Relaxed structures: Ta2Nb5

In Ta2Nb5, one Nb atom in 20 (next to 9 Nb and 5 Ta) was replaced by Ti, Mo or Sn. All runs used one cell of 28 atoms, in which the atoms and the lattice relaxed.

Ta2Nb5 (C2/m), relaxed in HSE06:
{"group": "C2/m", "cell": {"a": 9.862, "b": 4.659, "c": 5.483, "beta": 95.74}, "sites": [["Nb", "2a", 0, 0, 0], ["Nb", "4i", 0.1385, 0, 0.5759], ["Nb", "4i", 0.2209, 0.5, 0.8485], ["Ta", "4i", 0.072, 0.5, 0.2797]]}

Ti substituting for Nb (next to 9 Nb and 5 Ta) in Ta2Nb5 (C2/m), 1 in 20, relaxed in r2SCAN:
28
Lattice="-0.5488 4.6725 5.4453 -0.5488 -4.6725 5.4453 9.8912 0 0.0574" pbc="T T T"
Ti 2.672 0 0.855
Ta 5.498 0 1.564
Nb 8.266 0 2.369
Nb 6.006 -2.336 3.165
Nb 1.039 0 3.156
Nb 6.006 2.336 3.165
Ta 3.827 0 3.932
Ta 8.796 -2.344 3.957
Ta 8.796 2.344 3.957
Nb 1.7 -2.333 4.638
Nb 1.7 2.333 4.638
Nb 6.64 0 4.665
Nb -0.549 0 5.448
Nb 4.375 -2.358 5.479
Nb 4.375 2.358 5.479
Nb 7.1 -2.338 6.304
Nb 2.157 0 6.281
Nb 7.1 2.338 6.304
Ta 0.036 -2.371 6.97
Ta 4.96 0 6.996
Ta 0.036 2.371 6.97
Nb 2.785 -2.328 7.794
Nb 7.738 0 7.798
Nb 2.785 2.328 7.794
Nb 0.531 0 8.594
Ta 3.309 0 9.392
Nb 6.096 0 10.112
Nb 8.778 0 10.94

Ti substituting for Nb (next to 9 Nb and 5 Ta) in Ta2Nb5 (C2/m), 1 in 20, relaxed in PBEsol:
28
Lattice="-0.5404 4.6367 5.3838 -0.5404 -4.6367 5.3838 9.8171 0 0.0645" pbc="T T T"
Ti 2.663 0 0.839
Ta 5.457 0 1.552
Nb 8.201 0 2.352
Nb 5.971 -2.317 3.131
Nb 1.045 0 3.12
Nb 5.971 2.317 3.131
Ta 8.733 -2.325 3.92
Ta 3.8 0 3.883
Ta 8.733 2.325 3.92
Nb 1.683 -2.317 4.593
Nb 6.581 0 4.625
Nb 1.683 2.317 4.593
Nb 4.347 -2.339 5.418
Nb -0.54 0 5.39
Nb 4.347 2.339 5.418
Nb 7.058 -2.321 6.235
Nb 2.154 0 6.206
Nb 7.058 2.321 6.235
Ta 0.039 -2.351 6.898
Ta 4.926 0 6.925
Ta 0.039 2.351 6.898
Nb 2.764 -2.314 7.708
Nb 7.684 0 7.721
Nb 2.764 2.314 7.708
Nb 0.542 0 8.496
Ta 3.29 0 9.283
Nb 6.051 0 10.008
Nb 8.724 0 10.825

Ti substituting for Nb (next to 9 Nb and 5 Ta) in Ta2Nb5 (C2/m), 1 in 20, relaxed in HSE06:
28
Lattice="-0.5597 4.665 5.4464 -0.5597 -4.665 5.4464 9.8436 0 0.0328" pbc="T T T"
Ti 2.637 0 0.866
Ta 5.475 0 1.549
Nb 8.232 0 2.331
Nb 5.96 -2.332 3.155
Nb 1.009 0 3.161
Nb 5.96 2.332 3.155
Ta 8.74 -2.344 3.93
Ta 3.792 0 3.929
Ta 8.74 2.344 3.93
Nb 1.699 -2.327 4.63
Nb 6.617 0 4.634
Nb 1.699 2.327 4.63
Nb -0.558 0 5.442
Nb 4.34 -2.354 5.475
Nb 4.34 2.354 5.475
Nb 7.037 -2.33 6.287
Nb 2.112 0 6.288
Nb 7.037 2.33 6.287
Ta 0.027 -2.371 6.961
Ta 4.922 0 6.98
Ta 0.027 2.371 6.961
Nb 2.761 -2.32 7.787
Nb 7.687 0 7.762
Nb 2.761 2.32 7.787
Nb 0.494 0 8.609
Ta 3.267 0 9.403
Nb 6.058 0 10.087
Nb 8.708 0 10.915

Mo substituting for Nb (next to 9 Nb and 5 Ta) in Ta2Nb5 (C2/m), 1 in 20, relaxed in r2SCAN:
28
Lattice="-0.5536 4.6719 5.4424 -0.5536 -4.6719 5.4424 9.8676 0 0.0461" pbc="T T T"
Nb 0.053 0 0.006
Mo 2.721 0 0.811
Ta 5.436 0 1.541
Nb 8.265 0 2.337
Nb 1.105 0 3.08
Nb 5.993 -2.341 3.159
Nb 5.993 2.341 3.159
Ta 3.831 0 3.947
Ta 8.766 -2.323 3.958
Ta 8.766 2.323 3.958
Nb 1.692 -2.363 4.654
Nb 6.63 0 4.662
Nb 1.692 2.363 4.654
Nb -0.541 0 5.43
Nb 4.386 -2.32 5.467
Nb 4.386 2.32 5.467
Nb 7.074 -2.344 6.291
Nb 2.132 0 6.27
Nb 7.074 2.344 6.291
Ta -0.015 -2.315 6.974
Ta 4.906 0 7.025
Ta -0.015 2.315 6.974
Nb 2.754 -2.368 7.759
Nb 7.687 0 7.814
Nb 2.754 2.368 7.759
Nb 0.505 0 8.569
Ta 3.243 0 9.418
Nb 6.057 0 10.109

Mo substituting for Nb (next to 9 Nb and 5 Ta) in Ta2Nb5 (C2/m), 1 in 20, relaxed in PBEsol:
28
Lattice="-0.5385 4.6355 5.3756 -0.5385 -4.6355 5.3756 9.8053 0 0.0666" pbc="T T T"
Nb 0.043 0 0.007
Mo 2.707 0 0.807
Ta 5.411 0 1.543
Nb 8.205 0 2.333
Nb 5.967 -2.322 3.132
Nb 1.102 0 3.053
Nb 5.967 2.322 3.132
Ta 8.721 -2.309 3.923
Ta 3.814 0 3.903
Ta 8.721 2.309 3.923
Nb 1.683 -2.342 4.605
Nb 6.589 0 4.622
Nb 1.683 2.342 4.605
Nb 4.367 -2.307 5.412
Nb -0.527 0 5.363
Nb 4.367 2.307 5.412
Nb 7.051 -2.324 6.226
Nb 2.143 0 6.193
Nb 7.051 2.324 6.226
Ta 0.005 -2.305 6.892
Ta 4.897 0 6.948
Ta 0.005 2.305 6.892
Nb 2.747 -2.345 7.675
Nb 7.652 0 7.733
Nb 2.747 2.345 7.675
Nb 0.529 0 8.466
Ta 3.247 0 9.302
Nb 6.035 0 10.005

Mo substituting for Nb (next to 9 Nb and 5 Ta) in Ta2Nb5 (C2/m), 1 in 20, relaxed in HSE06:
28
Lattice="-0.5667 4.6595 5.4436 -0.5667 -4.6595 5.4436 9.8242 0 0.018" pbc="T T T"
Mo 2.703 0 0.804
Ta 5.407 0 1.516
Nb 8.245 0 2.299
Nb 1.097 0 3.066
Nb 5.948 -2.337 3.155
Nb 5.948 2.337 3.155
Ta 8.705 -2.308 3.939
Ta 3.796 0 3.947
Ta 8.705 2.308 3.939
Nb 1.691 -2.364 4.642
Nb 6.608 0 4.647
Nb 1.691 2.364 4.642
Nb -0.554 0 5.429
Nb 4.355 -2.307 5.454
Nb 4.355 2.307 5.454
Nb 7.004 -2.343 6.278
Nb 2.074 0 6.27
Nb 7.004 2.343 6.278
Ta -0.038 -2.296 6.969
Ta 4.855 0 7.022
Ta -0.038 2.296 6.969
Nb 2.733 -2.371 7.738
Nb 2.733 2.371 7.738
Nb 7.641 0 7.796
Nb 0.467 0 8.569
Ta 3.189 0 9.419
Nb 6.017 0 10.079
Nb -1.062 0 10.885

Sn substituting for Nb (next to 9 Nb and 5 Ta) in Ta2Nb5 (C2/m), 1 in 20, relaxed in r2SCAN:
28
Lattice="-0.5617 4.6986 5.4552 -0.5617 -4.6986 5.4552 9.9046 0 0.0352" pbc="T T T"
Sn 2.739 0 0.787
Ta 5.584 0 1.597
Nb 8.276 0 2.367
Nb 0.997 0 3.144
Nb 6.016 -2.349 3.161
Nb 6.016 2.349 3.161
Ta 8.795 -2.346 3.946
Ta 8.795 2.346 3.946
Ta 3.824 0 3.959
Nb 1.667 -2.293 4.608
Nb 1.667 2.293 4.608
Nb 6.629 0 4.671
Nb 4.383 -2.355 5.473
Nb 9.311 0 5.51
Nb 4.383 2.355 5.473
Nb 7.105 -2.358 6.297
Nb 2.147 0 6.279
Nb 7.105 2.358 6.297
Ta -0.018 -2.346 7.003
Ta 4.962 0 6.987
Ta -0.018 2.346 7.003
Nb 2.771 -2.299 7.832
Nb 7.721 0 7.808
Nb 2.771 2.299 7.832
Nb 0.523 0 8.594
Ta 3.367 0 9.355
Nb 6.057 0 10.116
Nb 8.706 0 10.917

Sn substituting for Nb (next to 9 Nb and 5 Ta) in Ta2Nb5 (C2/m), 1 in 20, relaxed in PBEsol:
28
Lattice="-0.5497 4.6587 5.4057 -0.5497 -4.6587 5.4057 9.8136 0 0.0474" pbc="T T T"
Sn 2.711 0 0.786
Ta 5.527 0 1.59
Nb 8.201 0 2.359
Nb 5.969 -2.33 3.14
Nb 0.999 0 3.122
Nb 5.969 2.33 3.14
Ta 8.72 -2.329 3.917
Ta 3.79 0 3.92
Ta 8.72 2.329 3.917
Nb 1.653 -2.281 4.576
Nb 6.562 0 4.641
Nb 1.653 2.281 4.576
Nb 4.345 -2.338 5.429
Nb 4.345 2.338 5.429
Nb 9.238 0 5.473
Nb 7.052 -2.341 6.245
Nb 2.142 0 6.22
Nb 7.052 2.341 6.245
Ta -0.001 -2.334 6.941
Ta 4.925 0 6.934
Ta -0.001 2.334 6.941
Nb 7.661 0 7.748
Nb 2.751 -2.284 7.765
Nb 2.751 2.284 7.765
Nb 0.537 0 8.513
Ta 3.343 0 9.276
Nb 6.006 0 10.039
Nb 8.642 0 10.831

Sn substituting for Nb (next to 9 Nb and 5 Ta) in Ta2Nb5 (C2/m), 1 in 20, relaxed in HSE06:
28
Lattice="-0.5684 4.6887 5.4421 -0.5684 -4.6887 5.4421 9.8955 0 0.0221" pbc="T T T"
Sn 2.733 0 0.777
Ta 5.6 0 1.585
Nb 8.27 0 2.346
Nb 5.996 -2.343 3.149
Nb 0.975 0 3.139
Nb 5.996 2.343 3.149
Ta 8.776 -2.335 3.938
Ta 8.776 2.335 3.938
Ta 3.818 0 3.96
Nb 1.677 -2.273 4.573
Nb 6.641 0 4.648
Nb 1.677 2.273 4.573
Nb 4.379 -2.344 5.451
Nb 9.287 0 5.489
Nb 4.379 2.344 5.451
Nb 7.072 -2.349 6.282
Nb 2.119 0 6.268
Nb 7.072 2.349 6.282
Ta -0.038 -2.328 6.985
Ta 4.95 0 6.95
Ta -0.038 2.328 6.985
Nb 2.766 -2.283 7.805
Nb 7.705 0 7.773
Nb 2.766 2.283 7.805
Nb 0.499 0 8.583
Ta 3.364 0 9.32
Nb 6.055 0 10.073
Nb 8.675 0 10.874
